Relaxed structures from a DFT study of these cases:
- the reaction Ru(tmm)(CO)3 → Ru(tmm)(CO)2* + CO (Ru(tmm)(CO)3 = tricarbonyl(trimethylenemethane)ruthenium) on amorphous SiO2 with 4.1 OH per nm²
- the reaction O-H* + Ru(tmm)(CO)3 → O-Ru(CO)3(tmm·H)* (Ru(tmm)(CO)3 = tricarbonyl(trimethylenemethane)ruthenium) on amorphous SiO2 with 4.1 OH per nm²
- tricarbonyl(trimethylenemethane)ruthenium adsorbed on amorphous SiO2 with 4.1 OH per nm²

They can include metastable forms and reference structures, such as a clean host or a free molecule. Learned potentials proposed many of the starting structures, and made any amorphous part.

A slab (C7H18O63RuSi29), relaxed in r2SCAN+rVV10 with the first 34 atoms held:
118
Lattice="12.0481 0 0 -0.1842 12.0409 0 0 0 30" pbc="T T F"
H 6.495 8.504 6
H 1.397 2.37 6.221
H 5.891 4.253 6.189
H 11.44 11.547 6.235
O 0.269 11.591 6.618
O 0.771 2.226 6.933
O 8.161 3.645 7.092
H 10.633 4.226 7.212
Si 6.606 3.958 7.436
Si 6.571 8.685 7.449
Si 0.771 0.764 7.654
O 7.192 10.182 7.744
H 2.94 4.14 7.884
Si 9.444 3.98 8.027
O 5.941 2.668 8.148
O 7.549 7.546 8.092
O 5.076 8.57 8.086
O 2.237 0.405 8.21
O 6.488 5.182 8.481
O 9.145 0.083 8.704
O 11.695 0.874 8.784
O 9.067 5.368 8.81
O 3.884 10.753 8.875
O 9.703 2.679 8.951
Si 7.654 6.183 8.968
Si 7.948 10.878 9.001
Si 3.326 0.06 9.346
Si 10.2 1.178 9.301
Si 4.285 9.267 9.312
O 8.806 9.659 9.647
O 2.968 8.441 9.835
O 6.863 11.426 10.101
O 5.329 9.28 10.562
O 2.308 11.819 10.685
Si 3.017 4.299 9.332
O 3.003 5.894 9.47
O 4.47 1.165 9.661
Si 5.364 2.515 9.668
O 4.39 3.752 9.984
O 1.813 3.59 10.157
O 7.313 6.424 10.531
Si 2.841 7.024 10.582
O 6.528 2.609 10.812
O 10.347 1.09 10.902
Si 9.202 9.467 11.212
O 1.398 6.797 11.291
O 11.736 3.272 11.545
O 10.685 9.999 11.49
O 4.128 7.034 11.583
O 9.047 3.179 11.743
Si 1.303 3.32 11.673
O 9.001 7.955 11.711
Si 7.111 11.482 11.701
Si 10.457 2.364 11.907
Si 4.964 8.401 11.913
Si 7.623 2.432 11.995
Si 7.658 7.074 11.963
Si 2.01 0.291 12.14
O 7.96 0.853 12.066
O 8.181 10.353 12.101
O 1.963 1.927 12.226
O 0.326 11.81 12.374
O 6.408 7.985 12.499
O 1.687 4.587 12.643
O 5.863 11.296 12.712
Si 1.165 6.136 12.764
Si 11.421 10.59 12.802
O 3.978 9.262 12.856
O 7.954 6.014 13.137
O 4.711 4.26 13.333
O 0.247 9.347 13.346
O 2.768 11.634 13.267
O 10.703 1.837 13.401
O 11.715 6.158 13.389
O 7.188 2.768 13.523
O 1.964 7.196 13.72
O 10.329 11.226 13.849
Si 3.373 10.287 13.956
C 4.378 4.067 14.409
Si 1.169 8.482 14.365
H 8.007 10.314 14.43
Si 5.967 11.247 14.359
Si 10.347 0.692 14.482
Si 8.293 6.354 14.704
O 9.696 7.182 14.736
Si 7.423 1.834 14.845
O 7.141 10.236 14.85
O 6.27 0.715 14.898
O 8.82 1.025 14.925
Si 11.205 6.626 14.894
O 2.291 9.514 14.886
O 4.579 10.691 14.937
O 0.899 3.072 15.249
H 7.003 8.144 15.2
O 7.106 7.203 15.398
O 0.145 7.819 15.427
O 8.604 5.011 15.538
C 1.943 3.41 15.583
O 11.346 0.738 15.744
H 7.996 4.274 15.75
H 3.982 6.702 15.826
H 11.741 1.587 15.957
O 11.302 5.421 15.962
O 7.276 2.812 16.141
H 10.455 4.96 16.069
Ru 3.672 3.889 16.193
H 6.37 3.102 16.352
C 3.346 6.095 16.46
H 2.298 6.364 16.5
C 4.07 2.078 16.696
H 5.938 5.589 16.807
O 4.221 1.018 17.095
C 5.268 4.965 17.388
C 3.925 5.423 17.578
H 5.721 4.379 18.181
C 3.056 4.511 18.253
H 2.003 4.752 18.324
H 3.461 3.886 19.039
